Relaxed structures: Im-3m Cr(100) on P63/mmc Ru(10-10)

4 cells of Cr(100) on 3 of Ru(10-10), with [011] along [0001]; the film is strained by +2.2% and −3.0% in the plane and +0.4% along its normal. The learned potential PET-MAD placed the film on the substrate, for up to three pairs of terminations. DFT then relaxed up to 6 Å on each side of the interface, with the rest of the substrate held and the rest of the film rigid, and the same atoms of each slab alone.

The interface (Cr32Ru30), relaxed in r2SCAN+rVV10:
62
Lattice="0 4.2669 0 -8.0975 0 0 0 0 35.84" pbc="T T F"
Ru -8.097 3.196 6.876
Ru -5.397 3.196 6.876
Ru -2.698 3.196 6.876
Ru -6.746 1.063 7.538
Ru -4.047 1.063 7.538
Ru -1.348 1.063 7.538
Ru -6.749 3.199 9.062
Ru -4.05 3.199 9.062
Ru -1.35 3.199 9.062
Ru -5.399 1.065 9.831
Ru -2.699 1.065 9.831
Ru 0 1.065 9.831
Ru -5.399 3.2 11.416
Ru -2.7 3.2 11.416
Ru -0.001 3.2 11.416
Ru -6.756 1.066 12.192
Ru -4.049 1.066 12.16
Ru -1.343 1.066 12.192
Ru -4.049 3.199 13.697
Ru -6.767 3.199 13.76
Ru -1.332 3.199 13.761
Ru -5.415 1.066 14.448
Ru -2.684 1.066 14.451
Ru -0.001 1.066 14.589
Ru -5.401 3.199 15.997
Ru -2.698 3.199 15.999
Ru -0.001 3.199 16.173
Ru -4.051 1.066 16.702
Ru -6.649 1.065 16.866
Ru -1.449 1.065 16.868
Cr -6.049 3.198 18.534
Cr -2.037 3.198 18.536
Cr -8.093 1.065 18.745
Cr -4.04 1.064 18.846
Cr -6.082 1.065 20.12
Cr -2.003 1.065 20.122
Cr -8.092 3.198 20.113
Cr -4.043 3.198 20.157
Cr -8.092 1.065 21.623
Cr -6.07 3.198 21.602
Cr -2.016 3.198 21.603
Cr -4.043 1.065 21.653
Cr -6.071 1.065 23.091
Cr -2.015 1.065 23.091
Cr -8.092 3.198 23.09
Cr -4.043 3.198 23.103
Cr -8.092 1.065 24.574
Cr -4.043 1.065 24.574
Cr -6.068 3.198 24.574
Cr -2.019 3.198 24.574
Cr -6.068 1.065 26.055
Cr -2.019 1.065 26.055
Cr -8.092 3.198 26.055
Cr -4.043 3.198 26.055
Cr -8.092 1.065 27.537
Cr -4.043 1.065 27.537
Cr -6.068 3.198 27.537
Cr -2.019 3.198 27.537
Cr -6.068 1.065 29.018
Cr -2.019 1.065 29.018
Cr -8.092 3.198 29.018
Cr -4.043 3.198 29.018

The strained slab of Im-3m Cr(100) alone (Cr32), relaxed in r2SCAN+rVV10:
32
Lattice="0 4.2669 0 -8.0975 0 0 0 0 24" pbc="T T F"
Cr -8.093 1.063 6.813
Cr -4.044 1.063 6.813
Cr -6.069 3.197 6.813
Cr -2.02 3.197 6.813
Cr -6.069 1.063 8.286
Cr -2.02 1.063 8.286
Cr -8.093 3.197 8.286
Cr -4.044 3.197 8.286
Cr -8.093 1.063 9.781
Cr -4.044 1.063 9.781
Cr -6.069 3.197 9.781
Cr -2.02 3.197 9.781
Cr -6.069 1.063 11.262
Cr -2.02 1.063 11.262
Cr -8.093 3.197 11.262
Cr -4.044 3.197 11.262
Cr -8.093 1.063 12.741
Cr -4.044 1.063 12.741
Cr -6.069 3.197 12.741
Cr -2.02 3.197 12.741
Cr -6.069 1.063 14.222
Cr -2.02 1.063 14.222
Cr -8.093 3.197 14.222
Cr -4.044 3.197 14.222
Cr -8.093 1.063 15.703
Cr -4.044 1.063 15.703
Cr -6.069 3.197 15.703
Cr -2.02 3.197 15.703
Cr -6.069 1.063 17.184
Cr -2.02 1.063 17.184
Cr -8.093 3.197 17.184
Cr -4.044 3.197 17.184
